Relaxed structures: Fm-3m Co2FeAl(100) on Fd-3m MgAl2O4(100)

2 cells of Co2FeAl(100) on 1 of MgAl2O4(100), with [010] along [011]; the film is strained by +1.0% and +1.0% in the plane and −1.1% along its normal. The learned potential PET-MAD placed the film on the substrate, for up to three pairs of terminations. DFT then relaxed up to 6 Å on each side of the interface, with the rest of the substrate held and the rest of the film rigid, and the same atoms of each slab alone.

The interface (28 Al, 20 Co, 10 Fe, 9 Mg and 36 O atoms), relaxed in r2SCAN+rVV10:
103
Lattice="5.7005 0 0 0 5.7005 0 0 0 46.08" pbc="T T F"
O 1.285 3.203 6.674
O 4.088 4.568 7.223
Al 5.66 3.941 7.308
Mg 2.751 3.095 7.845
O 5.614 1.124 8.919
O 2.785 1.272 9.024
O 0.094 4.374 9.049
Al 4.183 5.614 8.957
Al 1.347 0.054 9.283
O 2.715 4.439 9.294
Mg 0.008 2.702 10.088
O 4.086 0.012 10.967
O 1.56 0.078 11.086
Al 2.87 1.448 11.111
Al 2.835 4.282 11.131
O 1.573 2.844 11.234
O 4.125 2.849 11.212
Mg 5.639 5.698 12.134
O 2.85 1.578 13.025
O 2.85 4.122 13.025
Al 1.425 2.85 13.133
Al 4.275 2.85 13.133
O 0 1.578 13.242
O 0 4.122 13.242
Mg 2.85 0 14.141
O 1.272 2.85 15.04
O 4.429 2.85 15.04
Al 0 1.425 15.149
Al 0 4.275 15.149
O 1.272 0 15.257
O 4.429 0 15.257
Mg 2.85 2.85 16.157
O 0 1.272 17.056
O 0 4.429 17.056
Al 1.425 0 17.164
Al 4.275 0 17.164
O 2.85 1.272 17.272
O 2.85 4.429 17.272
Mg 0 2.85 18.172
O 1.578 0 19.071
O 4.122 0 19.071
Al 2.85 1.425 19.18
Al 2.85 4.275 19.18
O 1.578 2.85 19.288
O 4.122 2.85 19.288
Mg 0.001 5.699 20.208
O 2.853 1.579 21.088
O 2.853 4.117 21.084
Al 1.424 2.85 21.2
Al 4.272 2.851 21.189
O 5.697 1.595 21.313
O 5.698 4.109 21.321
Mg 2.937 5.692 22.191
O 1.276 2.851 23.1
O 4.526 0 23.237
Al 5.655 1.425 23.225
O 4.39 2.847 23.164
Al 5.656 4.273 23.243
O 1.368 0.029 23.335
Mg 2.801 2.745 24.271
Al 1.333 0.02 25.113
O 0.203 1.406 25.148
O 0.258 4.3 25.141
Al 5.488 1.507 26.843
Al 2.761 4.255 26.946
Fe 2.707 1.416 27.029
Fe 5.536 4.241 26.955
Co 1.254 0.01 28.242
Co 4.158 0.007 28.302
Co 1.266 2.848 28.311
Co 4.136 2.838 28.307
Al 2.697 1.414 29.744
Fe 5.556 1.42 29.741
Fe 2.699 4.278 29.734
Al 5.555 4.275 29.736
Co 1.278 2.849 31.124
Co 4.125 2.848 31.115
Co 1.273 5.698 31.119
Co 4.128 5.698 31.123
Fe 2.701 1.423 32.526
Al 5.551 1.423 32.526
Al 2.701 4.273 32.526
Fe 5.551 4.273 32.526
Co 1.275 2.848 33.921
Co 4.126 2.848 33.921
Co 1.275 5.698 33.921
Co 4.126 5.698 33.921
Al 2.701 1.423 35.316
Fe 5.551 1.423 35.316
Fe 2.701 4.273 35.316
Al 5.551 4.273 35.316
Co 1.275 2.848 36.712
Co 4.126 2.848 36.712
Co 1.275 5.698 36.712
Co 4.126 5.698 36.712
Fe 2.701 1.423 38.107
Al 5.551 1.423 38.107
Al 2.701 4.273 38.107
Fe 5.551 4.273 38.107
Co 1.275 2.848 39.502
Co 4.126 2.848 39.502
Co 1.275 5.698 39.502
Co 4.126 5.698 39.502

The strained slab of Fm-3m Co2FeAl(100) alone (10 Al, 20 Co and 10 Fe atoms), relaxed in r2SCAN+rVV10:
40
Lattice="5.7005 0 0 0 5.7005 0 0 0 25.6" pbc="T T F"
Al 5.525 1.415 6.493
Al 2.675 4.266 6.494
Fe 2.675 1.415 6.576
Fe 5.525 4.266 6.576
Co 1.25 2.84 7.825
Co 4.1 2.841 7.825
Co 1.25 5.691 7.825
Co 4.1 5.691 7.825
Al 2.675 1.415 9.31
Fe 5.525 1.415 9.324
Fe 2.675 4.265 9.324
Al 5.525 4.266 9.31
Co 1.25 2.841 10.685
Co 4.1 2.84 10.685
Co 1.25 5.691 10.685
Co 4.1 5.691 10.685
Fe 2.675 1.415 12.102
Al 5.525 1.415 12.102
Al 2.675 4.266 12.102
Fe 5.525 4.266 12.102
Co 1.25 2.84 13.498
Co 4.1 2.84 13.498
Co 1.25 5.691 13.498
Co 4.1 5.691 13.498
Al 2.675 1.415 14.893
Fe 5.525 1.415 14.893
Fe 2.675 4.266 14.893
Al 5.525 4.266 14.893
Co 1.25 2.84 16.288
Co 4.1 2.84 16.288
Co 1.25 5.691 16.288
Co 4.1 5.691 16.288
Fe 2.675 1.415 17.684
Al 5.525 1.415 17.684
Al 2.675 4.266 17.684
Fe 5.525 4.266 17.684
Co 1.25 2.84 19.079
Co 4.1 2.84 19.079
Co 1.25 5.691 19.079
Co 4.1 5.691 19.079

The interface (28 Al, 20 Co, 10 Fe, 9 Mg and 36 O atoms), relaxed in r2SCAN+rVV10:
103
Lattice="5.7005 0 0 0 5.7005 0 0 0 46.08" pbc="T T F"
O 1.285 3.203 6.657
O 4.088 4.568 7.206
Al 5.66 3.941 7.291
Mg 2.751 3.095 7.828
O 5.614 1.124 8.902
Al 4.183 5.614 8.941
O 2.785 1.272 9.008
O 0.094 4.374 9.032
Al 1.347 0.054 9.266
O 2.715 4.439 9.277
Mg 0.008 2.702 10.072
O 4.086 0.012 10.951
O 1.56 0.078 11.069
Al 2.87 1.448 11.094
Al 2.835 4.282 11.115
O 1.573 2.844 11.217
O 4.125 2.849 11.195
Mg 5.639 5.698 12.117
O 2.85 1.578 13.008
O 2.85 4.122 13.008
Al 1.425 2.85 13.117
Al 4.275 2.85 13.117
O 0 1.578 13.225
O 0 4.122 13.225
Mg 2.85 0 14.124
O 1.272 2.85 15.024
O 4.429 2.85 15.024
Al 0 1.425 15.132
Al 0 4.275 15.132
O 1.272 0 15.24
O 4.429 0 15.24
Mg 2.85 2.85 16.14
O 0 1.272 17.039
O 0 4.429 17.039
Al 1.425 0 17.147
Al 4.275 0 17.147
O 2.85 1.272 17.256
O 2.85 4.429 17.256
Mg 0 2.85 18.155
O 1.578 0 19.055
O 4.122 0 19.055
Al 2.85 1.425 19.163
Al 2.85 4.275 19.163
O 1.578 2.85 19.271
O 4.122 2.85 19.271
Mg 0 5.661 20.172
O 2.854 1.574 21.066
O 2.852 4.119 21.078
O 0.001 1.579 21.233
Al 4.26 2.845 21.188
Al 1.431 2.858 21.185
O 5.683 4.095 21.323
Mg 2.942 5.699 22.203
Al 0.017 1.363 23.054
O 1.27 2.789 23.077
O 4.397 2.779 23.181
O 4.543 0.019 23.262
Al 5.639 4.238 23.271
O 1.354 5.697 23.331
Mg 2.745 2.713 24.411
O 0.271 4.281 25.083
Al 1.648 5.405 25.136
O 1.549 1.448 25.519
Co 2.927 1.298 26.932
Co 0.132 1.477 26.911
Co 5.593 4.06 26.855
Co 3.101 4.339 26.891
Fe 1.538 2.82 28.329
Al 1.51 5.574 28.323
Fe 4.397 5.68 28.334
Al 4.303 2.732 28.369
Co 2.922 1.346 29.725
Co 0.12 1.357 29.705
Co 0.082 4.194 29.69
Co 2.948 4.214 29.719
Al 1.516 2.789 31.127
Fe 4.371 2.777 31.121
Fe 1.516 5.628 31.122
Al 4.377 5.633 31.121
Co 0.093 1.355 32.511
Co 2.944 1.355 32.511
Co 0.093 4.205 32.511
Co 2.944 4.205 32.511
Fe 1.519 2.78 33.907
Al 4.369 2.78 33.907
Al 1.519 5.63 33.907
Fe 4.369 5.63 33.907
Co 0.093 1.355 35.302
Co 2.944 1.355 35.302
Co 0.093 4.205 35.302
Co 2.944 4.205 35.302
Al 1.519 2.78 36.697
Fe 4.369 2.78 36.697
Fe 1.519 5.63 36.697
Al 4.369 5.63 36.697
Co 0.093 1.355 38.092
Co 2.944 1.355 38.092
Co 0.093 4.205 38.092
Co 2.944 4.205 38.092
Fe 1.519 2.78 39.488
Al 4.369 2.78 39.488
Al 1.519 5.63 39.488
Fe 4.369 5.63 39.488

The strained slab of Fm-3m Co2FeAl(100) alone (10 Al, 20 Co and 10 Fe atoms), relaxed in r2SCAN+rVV10:
40
Lattice="5.7005 0 0 0 5.7005 0 0 0 25.6" pbc="T T F"
Co 0.064 1.39 6.395
Co 2.915 1.39 6.395
Co 0.064 4.24 6.395
Co 2.915 4.24 6.395
Fe 1.49 2.815 7.936
Al 4.34 2.815 7.891
Al 1.49 5.665 7.891
Fe 4.34 5.665 7.936
Co 0.064 1.39 9.291
Co 2.915 1.39 9.291
Co 0.064 4.24 9.291
Co 2.915 4.24 9.291
Al 1.49 2.815 10.72
Fe 4.34 2.815 10.708
Fe 1.49 5.665 10.708
Al 4.34 5.665 10.72
Co 0.064 1.39 12.102
Co 2.915 1.39 12.102
Co 0.064 4.24 12.102
Co 2.915 4.24 12.102
Fe 1.49 2.815 13.498
Al 4.34 2.815 13.498
Al 1.49 5.665 13.498
Fe 4.34 5.665 13.498
Co 0.064 1.39 14.893
Co 2.915 1.39 14.893
Co 0.064 4.24 14.893
Co 2.915 4.24 14.893
Al 1.49 2.815 16.288
Fe 4.34 2.815 16.288
Fe 1.49 5.665 16.288
Al 4.34 5.665 16.288
Co 0.064 1.39 17.684
Co 2.915 1.39 17.684
Co 0.064 4.24 17.684
Co 2.915 4.24 17.684
Fe 1.49 2.815 19.079
Al 4.34 2.815 19.079
Al 1.49 5.665 19.079
Fe 4.34 5.665 19.079
